Relaxed point defects in ScTi2Al5 (I4/mmm)

Each is one defect in a periodic cell, named by the atoms that it adds and removes. Nearby atoms may have rearranged, and its site needn't be the most stable one. Unless it was free, the lattice is the bulk crystal's, which may come from another functional.

One interstitial N atom (Al45NSc9Ti18, net moment 6.4 μB), relaxed in r2SCAN with the lattice free:
73
Lattice="-6.0259 -6.0259 8.2813 6.0259 -6.0259 8.2813 -24.1036 0 16.5626" pbc="T T T"
N 0.003 -2.01 4.133
Ti -2.036 -2.01 4.257
Al -2.025 -4.041 6.139
Al 2.03 -4.041 6.139
Al -4.036 -2.01 6.142
Sc -6.023 -6.03 8.296
Al -4.015 -4.019 8.274
Al 0.003 -4.036 8.272
Sc -6.023 -2.01 8.274
Al -8.054 -6.009 10.409
Al -3.993 -6.009 10.409
Al 0.003 -6.028 10.405
Al -10.047 -4.012 10.407
Al -6.023 -3.998 10.406
Al -12.049 -2.01 10.405
Ti -10.056 -6.012 12.295
Ti -6.023 -5.998 12.291
Ti -1.991 -6.012 12.295
Ti -14.057 -2.01 12.297
Ti -3.985 -8.036 12.538
Ti 0.003 -8.036 12.533
Ti -12.049 -4.018 12.532
Ti -8.047 -4.004 12.535
Al 0.003 -10.05 14.421
Al -1.985 -8.036 14.424
Al -12.049 -6.023 14.421
Al -8.051 -6.006 14.421
Al -3.996 -6.006 14.421
Al -14.051 -4.013 14.423
Al -10.048 -4.013 14.423
Al -16.067 -2.01 14.424
Al -6.023 -8.036 14.453
Sc -8.03 -8.036 16.534
Sc -4.017 -8.036 16.534
Al -2.006 -10.045 16.555
Al -18.075 -6.011 16.554
Al -14.058 -6.028 16.555
Al -10.041 -6.028 16.555
Sc -16.066 -4.02 16.555
Al -22.076 -2.01 16.557
Al -18.075 -2.01 16.555
Al -8.026 -10.038 18.688
Al -14.063 -8.036 18.69
Al -10.036 -8.036 18.69
Al -20.078 -6.035 18.688
Al -16.073 -6.035 18.688
Al -12.049 -6.049 18.687
Al -22.071 -4.038 18.69
Al -18.075 -4.019 18.687
Al -24.101 -2.01 18.658
Ti -16.068 -8.036 20.579
Ti -12.049 -8.036 20.578
Ti -24.101 -4.049 20.573
Ti -20.068 -4.034 20.576
Ti -10.025 -10.03 20.816
Ti -22.077 -6.043 20.816
Ti -18.075 -6.029 20.814
Ti -14.073 -6.043 20.816
Al -12.049 -10.05 22.7
Al -18.075 -8.036 22.706
Al -14.058 -8.036 22.706
Al -24.101 -6.023 22.7
Al -20.077 -6.034 22.704
Al -16.074 -6.034 22.704
Sc -14.059 -10.046 24.837
Al -20.1 -8.036 24.839
Sc -26.111 -6.027 24.837
Sc -22.091 -6.027 24.837
Sc -18.075 -10.043 24.858
Al -20.105 -10.064 26.972
Al -26.114 -8.036 26.973
Al -22.088 -8.036 26.973
Ti -22.108 -10.06 28.857

One interstitial He atom (Al45HeSc9Ti18, net moment 6.8 μB), relaxed in r2SCAN with the lattice free:
73
Lattice="-6.0324 -6.0324 8.2944 6.0324 -6.0324 8.2944 -24.1298 0 16.5887" pbc="T T T"
Ti -2.012 -2 4.227
Al -2.012 -4.006 6.126
Al 2.006 -4.016 6.146
Al -4.017 -2 6.126
Sc -6.035 -6.024 8.304
Sc -2.012 -6.009 8.276
Sc 2.012 -6.024 8.304
Al -4.019 -4.008 8.272
Al -3.996 -5.996 10.428
Al -0.028 -5.996 10.428
Al -8.044 -5.809 10.402
Al -10.081 -3.985 10.428
Al -6.007 -3.985 10.428
Al -12.077 -2 10.427
Ti -10.063 -6.014 12.292
Ti -6.025 -6.014 12.292
Ti -2.012 -6.012 12.321
Ti -14.077 -2 12.318
Ti -4 -8.033 12.564
Ti -0.023 -8.033 12.564
Ti -12.068 -4.009 12.553
Ti -8.044 -3.989 12.564
Al 0.003 -10.048 14.44
Al -6.039 -8.033 14.421
Al -2.012 -8.033 14.449
Al -12.062 -6.017 14.44
Al -8.044 -6.028 14.421
Al -4.026 -6.017 14.44
Al -14.077 -4.01 14.438
Al -10.06 -4.015 14.44
Al -16.087 -2 14.438
Al -6.037 -10.04 16.566
Al -2.012 -10.022 16.554
Sc -12.053 -8.033 16.57
Sc -8.044 -8.033 16.576
Sc -4.035 -8.033 16.57
Al -14.077 -6.044 16.554
Al -10.051 -6.026 16.566
Al -6.037 -6.026 16.566
Sc -16.086 -4.01 16.598
Al -18.12 -2 16.554
Al -8.044 -10.033 18.721
Al -14.077 -8.033 18.718
Al -10.044 -8.033 18.721
Al -20.109 -6.033 18.721
Al -16.113 -6.049 18.722
Al -12.04 -6.049 18.722
Al -22.093 -4.037 18.722
Al -18.125 -4.037 18.722
Al -23.918 -2 18.696
Ti -16.097 -8.033 20.616
Ti -12.056 -8.033 20.616
Ti -24.122 -4.019 20.587
Ti -20.109 -4.021 20.616
Ti -10.053 -10.041 20.848
Ti -22.118 -6.024 20.848
Ti -18.1 -6.024 20.848
Ti -14.077 -6.044 20.858
Al -12.061 -10.047 22.735
Al -18.099 -8.033 22.733
Al -14.077 -8.033 22.744
Al -24.126 -6.018 22.735
Al -20.109 -6.023 22.733
Al -16.092 -6.018 22.735
Al -20.109 -8.033 24.778
Al -16.066 -8.033 24.848
Sc -14.077 -10.056 24.865
Sc -18.1 -10.042 24.892
Al -20.109 -10.256 26.991
Al -26.141 -8.033 27.012
Al -22.332 -8.033 26.991
He -20.109 -8.033 27.318
Ti -22.128 -10.052 28.881

One interstitial O atom (Al45OSc9Ti18, net moment 6.5 μB), relaxed in r2SCAN with the lattice free:
73
Lattice="-6.0197 -6.0122 8.3235 6.0197 -6.0122 8.3235 -24.0788 0 16.6471" pbc="T T T"
Ti -2.01 -2.029 4.304
Al -2.01 -4.023 6.175
Al 1.999 -4.014 6.165
Al -4.008 -1.995 6.163
Al -4.013 -4.015 8.316
Al -0.007 -4.015 8.316
Sc -6.016 -2.005 8.306
Al -8.03 -6.024 10.239
Al -10.073 -3.992 10.429
Al -5.986 -3.992 10.429
Al -4.002 -6.024 10.453
Al -0.017 -6.024 10.453
Al -12.046 -2.005 10.472
O -8.03 -6.024 12.061
Ti -10.067 -6.024 12.368
Ti -5.992 -6.024 12.368
Ti -2.01 -6.024 12.357
Ti -14.049 -2.028 12.373
Ti -4.015 -8.031 12.598
Ti -0.004 -8.031 12.598
Ti -12.044 -4.016 12.598
Ti -8.03 -4.006 12.627
Al 0.002 -10.026 14.488
Al -6.031 -8.007 14.486
Al -2.01 -8.019 14.487
Al -12.046 -6.024 14.483
Al -4.013 -6.024 14.483
Al -14.049 -4.029 14.487
Al -10.028 -4.041 14.486
Al -16.061 -2.021 14.488
Al -8.03 -6.024 14.653
Al -2.01 -10.001 16.618
Sc -4.023 -8.017 16.629
Al -14.049 -6.024 16.633
Sc -16.063 -4.031 16.629
Sc -12.036 -4.031 16.629
Al -18.066 -2.021 16.639
Sc -8.03 -8.037 16.669
Al -18.07 -6.024 16.681
Al -10.028 -6.024 16.681
Sc -20.069 -4.01 16.669
Al -8.03 -10.032 18.787
Al -14.049 -8.049 18.772
Al -10.032 -8.018 18.796
Al -20.069 -6.024 18.816
Al -16.05 -6.024 18.79
Al -12.048 -6.024 18.79
Al -22.072 -4.03 18.796
Al -18.066 -4.03 18.796
Al -24.045 -2.043 18.753
Ti -16.052 -8.031 20.679
Ti -12.047 -8.031 20.679
Ti -24.086 -4.017 20.679
Ti -20.069 -4.007 20.696
Ti -10.035 -10.029 20.922
Ti -22.083 -6.024 20.931
Ti -18.055 -6.024 20.931
Ti -14.049 -6.024 20.923
Al -12.051 -10.053 22.81
Al -18.058 -8.033 22.812
Al -14.049 -8.025 22.822
Al -24.086 -6.024 22.809
Al -20.069 -6.024 22.808
Al -16.051 -6.024 22.809
Al -20.069 -8.059 24.941
Al -16.052 -8.033 24.963
Sc -26.089 -6.024 24.955
Sc -22.089 -6.024 24.951
Sc -18.049 -6.024 24.951
Al -20.069 -10.011 27.096
Al -22.113 -8.055 27.076
Al -26.089 -8.027 27.111
Ti -22.072 -10.029 29.003

One interstitial B atom (Al45BSc9Ti18, net moment 6.5 μB), relaxed in r2SCAN with the lattice free:
73
Lattice="-6.0303 -6.0303 8.311 6.0303 -6.0303 8.311 -24.1213 0 16.6219" pbc="T T T"
B 0.003 -2.012 4.148
Ti -2.11 -2.012 4.275
Al -2.03 -4.043 6.161
Al 2.035 -4.043 6.161
Al -4.047 -2.012 6.184
Sc -6.028 -6.028 8.317
Al -4.016 -4.024 8.304
Al 0.003 -4.032 8.291
Sc -6.028 -2.012 8.304
Al -8.059 -6.01 10.446
Al -3.997 -6.01 10.446
Al 0.003 -6.03 10.438
Al -10.059 -4.014 10.441
Al -6.028 -3.992 10.423
Al -12.058 -2.012 10.442
Ti -10.075 -6.01 12.332
Ti -1.981 -6.01 12.332
Ti -6.028 -5.93 12.332
Ti -14.063 -2.012 12.339
Ti -3.916 -8.042 12.586
Ti 0.003 -8.042 12.581
Ti -12.058 -4.017 12.579
Ti -8.06 -3.995 12.587
Al 0.003 -10.06 14.473
Al -6.028 -8.042 14.54
Al -1.978 -8.042 14.495
Al -12.058 -6.024 14.473
Al -8.06 -6.011 14.472
Al -3.996 -6.011 14.472
Al -14.06 -4.011 14.478
Al -10.056 -4.011 14.478
Al -16.076 -2.012 14.481
Al -2.009 -10.054 16.615
Sc -8.042 -8.042 16.602
Sc -4.014 -8.042 16.602
Al -14.07 -6.03 16.615
Al -10.046 -6.03 16.615
Al -6.028 -6.022 16.602
Sc -16.079 -4.021 16.615
Sc -12.058 -4.026 16.628
Al -22.099 -2.012 16.627
Al -18.088 -2.012 16.615
Al -12.058 -6.062 18.734
Al -18.088 -4.024 18.749
Al -24.119 -2.012 18.689
Al -8.027 -10.044 18.752
Al -14.076 -8.042 18.756
Al -10.04 -8.042 18.756
Al -20.087 -6.041 18.752
Al -16.089 -6.041 18.752
Al -22.088 -4.044 18.757
Ti -12.058 -8.042 20.649
Ti -24.119 -4.124 20.643
Ti -20.072 -4.044 20.643
Ti -16.083 -8.042 20.65
Ti -10.026 -10.026 20.898
Ti -22.086 -6.059 20.898
Ti -14.091 -6.059 20.898
Ti -18.088 -6.037 20.89
Al -12.058 -10.05 22.788
Al -18.088 -8.042 22.788
Al -14.07 -8.042 22.792
Al -24.119 -6.034 22.788
Al -20.09 -6.043 22.789
Al -16.087 -6.043 22.789
Sc -14.067 -10.051 24.926
Al -20.108 -8.042 24.938
Sc -26.128 -6.033 24.926
Sc -22.11 -6.033 24.926
Al -20.119 -10.074 27.068
Al -26.127 -8.042 27.064
Al -22.111 -8.042 27.064
Ti -22.135 -10.075 28.954

One interstitial C atom (Al45CSc9Ti18, net moment 6.5 μB), relaxed in r2SCAN with the lattice free:
73
Lattice="-6.0275 -6.0275 8.2931 6.0275 -6.0275 8.2931 -24.11 0 16.5863" pbc="T T T"
C 0.003 -2.011 4.139
Ti -2.056 -2.011 4.264
Al -2.03 -4.043 6.151
Al 2.035 -4.043 6.151
Al -4.04 -2.011 6.158
Sc -6.025 -6.029 8.306
Al -4.015 -4.021 8.286
Al 0.003 -4.033 8.275
Sc -6.025 -2.011 8.286
Al -8.057 -6.006 10.421
Al -3.993 -6.006 10.421
Al 0.003 -6.029 10.418
Al -10.053 -4.012 10.42
Al -6.025 -3.996 10.414
Al -12.052 -2.011 10.418
Ti -10.064 -6.01 12.309
Ti -6.025 -5.98 12.308
Ti -1.986 -6.01 12.309
Ti -14.059 -2.011 12.314
Ti -3.966 -8.038 12.557
Ti 0.003 -8.038 12.552
Ti -12.052 -4.018 12.551
Ti -8.054 -4 12.556
Al 0.003 -10.054 14.442
Al -12.052 -6.023 14.442
Al -8.057 -6.006 14.444
Al -3.993 -6.006 14.444
Al -14.053 -4.011 14.445
Al -10.052 -4.011 14.445
Al -16.07 -2.011 14.447
Al -6.025 -8.038 14.477
Al -1.982 -8.038 14.451
Al -2.007 -10.048 16.579
Sc -8.034 -8.038 16.559
Sc -4.016 -8.038 16.559
Al -14.062 -6.029 16.579
Al -10.043 -6.029 16.579
Sc -16.071 -4.02 16.579
Al -22.085 -2.011 16.59
Al -18.08 -2.011 16.579
Al -8.025 -10.039 18.713
Al -14.068 -8.038 18.716
Al -10.037 -8.038 18.716
Al -12.052 -6.054 18.707
Al -20.08 -6.038 18.713
Al -16.08 -6.038 18.713
Al -22.075 -4.043 18.714
Al -18.08 -4.021 18.711
Al -24.107 -2.011 18.681
Ti -16.073 -8.038 20.607
Ti -12.052 -8.038 20.606
Ti -24.107 -4.07 20.601
Ti -20.069 -4.04 20.602
Ti -10.024 -10.027 20.849
Ti -22.079 -6.05 20.849
Ti -18.08 -6.032 20.845
Ti -14.081 -6.05 20.849
Al -12.052 -10.051 22.735
Al -18.08 -8.038 22.74
Al -14.062 -8.038 22.74
Al -24.107 -6.026 22.735
Al -20.081 -6.039 22.738
Al -16.079 -6.039 22.738
Al -12.052 -12.044 24.862
Sc -18.08 -10.048 24.892
Sc -14.061 -10.047 24.872
Al -20.102 -8.038 24.883
Sc -26.116 -6.029 24.872
Sc -22.098 -6.029 24.872
Al -20.112 -10.071 27.008
Al -26.12 -8.038 27.01
Al -22.095 -8.038 27.01
Ti -22.119 -10.067 28.895

One interstitial F atom (Al45FSc9Ti18, net moment 7 μB), relaxed in r2SCAN with the lattice free:
73
Lattice="-6.0182 -6.0183 -8.311 -6.0452 6.0506 -8.315 -0.0485 24.1432 -16.638" pbc="T T T"
Al -11.795 22.002 -31.167
Ti -10.062 22.147 -28.968
Al -10.085 20.134 -27.096
Al -8.082 22.159 -27.09
Al -8.096 26.176 -27.086
Al -8.083 20.159 -25.011
Sc -10.08 14.108 -24.932
Al -8.236 18.438 -22.852
Al -10.068 12.096 -22.799
Al -8.049 14.061 -22.796
Al -6.061 20.136 -22.807
Al -6.08 24.131 -22.811
F -7.193 16.994 -22.236
Ti -10.085 10.098 -20.9
Ti -6.026 14.037 -20.899
Ti -6.028 18.159 -20.851
Ti -6.066 22.143 -20.911
Ti -8.062 12.07 -20.662
Ti -4.044 20.143 -20.662
Ti -4.061 24.124 -20.663
Ti -8.116 16.072 -20.613
Al -10.077 8.079 -18.777
Al -8.052 10.082 -18.771
Al -6.051 12.071 -18.771
Al -8.071 14.081 -18.775
Al -6.061 16.105 -18.804
Al -4.052 18.123 -18.774
Al -6.065 20.135 -18.774
Al -4.062 22.136 -18.771
Al -2.054 24.14 -18.795
Al -2.061 22.126 -16.702
Al -10.058 6.05 -16.642
Sc -8.05 8.055 -16.643
Al -6.054 10.073 -16.614
Sc -8.066 12.089 -16.635
Sc -4.046 12.086 -16.631
Al -6.068 14.102 -16.646
Sc -4.063 16.111 -16.647
Al -6.066 18.121 -16.645
Al -2.046 18.106 -16.618
Al -10.048 0.034 -14.484
Al -8.04 2.04 -14.49
Al -6.051 4.053 -14.485
Al -8.039 6.04 -14.485
Al -6.046 8.069 -14.485
Al -4.081 10.087 -14.481
Al -6.08 12.084 -14.492
Al -4.154 14.15 -14.482
Al -2.048 16.08 -14.489
Ti -8.041 0.029 -12.588
Ti -8.05 4.041 -12.588
Ti -4.028 8.064 -12.607
Ti -4.105 12.111 -12.584
Ti -6.038 6.054 -12.355
Ti -6.059 2.034 -12.34
Ti -6.072 10.075 -12.347
Ti -2.046 14.12 -12.338
Al -6.044 0.016 -10.452
Al -6.044 4.04 -10.472
Al -4.029 6.05 -10.469
Al -6.041 8.062 -10.469
Al -4.061 10.065 -10.46
Al -2.037 12.076 -10.489
Al -4.007 4.03 -8.377
Sc -6.032 6.059 -8.356
Sc -6.026 -1.999 -8.316
Sc -6.029 2.022 -8.312
Al -4.034 8.058 -8.323
Sc -2.028 10.064 -8.338
Al -4.006 -1.999 -6.175
Al -3.965 1.914 -6.163
Al -2.035 4.019 -6.17
Ti -1.999 2.001 -4.27

One interstitial P atom (Al45PSc9Ti18, net moment 6 μB), relaxed in r2SCAN with the lattice free:
73
Lattice="6.0804 6.008 8.2826 6.0805 -6.008 8.2826 0.037 24.0319 -16.5922" pbc="T T T"
Ti 2.1 22.26 -12.178
Al 2.029 20.044 -10.505
Al 4.211 21.722 -10.503
Al 4.211 26.363 -10.503
Al 3.388 24.042 -10.281
Sc 2.034 18.034 -8.372
Al 4.066 16.044 -8.303
Sc 6.1 18.034 -8.305
Al 4.066 20.025 -8.303
Sc 6.111 22.02 -8.296
Sc 6.111 26.065 -8.296
Al 1.978 12.027 -6.191
Al 4.06 14.084 -6.152
Al 6.097 16.06 -6.158
Al 4.022 18.034 -6.213
Al 6.097 20.009 -6.158
Al 6.173 24.042 -6.119
Ti 2.007 10.042 -4.304
Ti 6.098 14.077 -4.285
Ti 5.929 18.034 -4.269
Ti 6.098 21.992 -4.285
Ti 4.055 12.027 -4.098
Ti 3.973 16.016 -4.07
Ti 8.121 24.042 -4.071
Ti 8.18 19.817 -3.895
Al 2.008 8.036 -2.152
Al 4.001 10.056 -2.186
Al 6.076 12.027 -2.209
Al 4.001 13.997 -2.186
Al 5.925 15.941 -2.189
P 7.189 18.034 -2.157
Al 5.925 20.128 -2.189
Al 8.11 22.033 -2.222
Al 10.165 24.042 -2.208
Sc 8.129 16.149 -0.191
Sc 8.129 19.92 -0.191
Al 6.091 10.005 -0.057
Al 6.091 14.048 -0.057
Al 2.004 1.989 0.014
Sc 3.994 3.989 -0.011
Sc 3.994 8.048 -0.011
Al 5.928 6.019 0.055
Al 10.224 18.034 0.421
Al 8.103 9.99 2.047
Al 6.142 12.027 2.002
Al 8.103 14.063 2.047
Al 4.053 2.016 2.099
Al 6.079 4.02 2.071
Al 3.978 6.019 2.11
Al 6.079 8.017 2.071
Al 10.14 15.977 2.13
Al 2.023 0.011 2.204
Ti 4.289 0.011 3.885
Ti 4.048 4.028 3.963
Ti 8.087 8.003 3.978
Ti 8.075 12.027 3.962
Ti 6.146 2.059 4.192
Ti 6.074 6.019 4.193
Ti 6.146 9.978 4.192
Ti 10.053 14.045 4.213
Al 6.149 0.011 6.11
Al 6.142 4.072 6.118
Al 8.111 6.019 6.101
Al 6.142 7.965 6.118
Al 8.088 10.009 6.13
Al 10.054 12.027 6.124
Al 8.075 0.011 8.266
Al 8.084 4.04 8.297
Sc 10.134 6.019 8.257
Al 8.078 -2.052 10.439
Al 8.078 2.073 10.439
Al 10.133 4.013 10.382
Ti 10.128 2.001 12.246

One interstitial Ni atom (Al45NiSc9Ti18, net moment 6.9 μB), relaxed in r2SCAN with the lattice free:
73
Lattice="-6.0306 -6.0306 8.3306 6.0306 -6.0306 8.3306 -24.1223 0 16.6612" pbc="T T T"
Ti -2.03 -2.015 4.249
Al -2.037 -4.031 6.154
Al 2.022 -4.031 6.154
Al -4.046 -2.022 6.154
Al -4.021 -4.006 8.314
Al -0.008 -4.028 8.305
Sc -6.038 -2.01 8.315
Al -0.008 -6.023 10.441
Al -8.052 -6.023 10.466
Al -4.025 -6.023 10.466
Al -10.051 -4.007 10.452
Al -6.038 -4.009 10.466
Al -12.069 -2.058 10.511
Ti -10.093 -6.023 12.327
Ti -1.983 -6.023 12.327
Ti -6.038 -6.023 12.358
Ti -14.093 -2.017 12.367
Ti -4.016 -8.045 12.58
Ti -0.008 -8.042 12.588
Ti -12.069 -4.005 12.588
Ti -8.06 -4.001 12.58
Al -0.008 -10.055 14.492
Al -6.038 -8.286 14.456
Al -1.999 -8.053 14.485
Al -12.069 -6.023 14.487
Al -8.301 -6.023 14.456
Al -3.776 -6.023 14.456
Al -14.061 -3.993 14.485
Al -10.077 -3.993 14.485
Al -16.07 -1.984 14.485
Ni -6.038 -6.023 14.916
Al -2.025 -10.037 16.645
Sc -8.008 -7.993 16.611
Sc -4.069 -7.993 16.611
Al -14.064 -6.023 16.636
Al -10.074 -6.023 16.636
Sc -16.13 -4.054 16.611
Al -18.099 -6.023 17.176
Al -8.056 -10.037 18.782
Al -14.085 -8.041 18.782
Al -10.052 -8.041 18.782
Al -20.165 -6.023 18.841
Al -16.034 -6.023 18.841
Al -12.069 -6.023 18.772
Al -22.113 -4.005 18.782
Al -18.099 -3.957 18.841
Al -24.13 -2.006 18.797
Ti -16.075 -8.047 20.698
Ti -12.069 -7.999 20.658
Ti -24.13 -4.047 20.658
Ti -20.124 -3.999 20.698
Ti -10.047 -10.032 20.91
Ti -22.111 -6.023 20.918
Ti -18.099 -6.023 20.92
Ti -14.087 -6.023 20.918
Al -12.069 -9.791 22.787
Al -18.099 -8.022 22.822
Al -14.098 -8.015 22.815
Al -24.13 -6.023 22.818
Al -20.098 -6.023 22.822
Al -16.1 -6.023 22.822
Sc -14.038 -10.084 24.942
Sc -18.099 -10.036 24.976
Al -24.13 -8.018 24.966
Al -20.116 -8.04 24.975
Al -16.082 -8.04 24.975
Sc -26.147 -6.023 24.976
Sc -22.112 -6.023 24.976
Sc -18.099 -6.023 24.977
Al -20.116 -10.036 27.113
Al -26.148 -8.04 27.113
Al -22.112 -8.04 27.113
Ti -22.106 -10.029 29.029
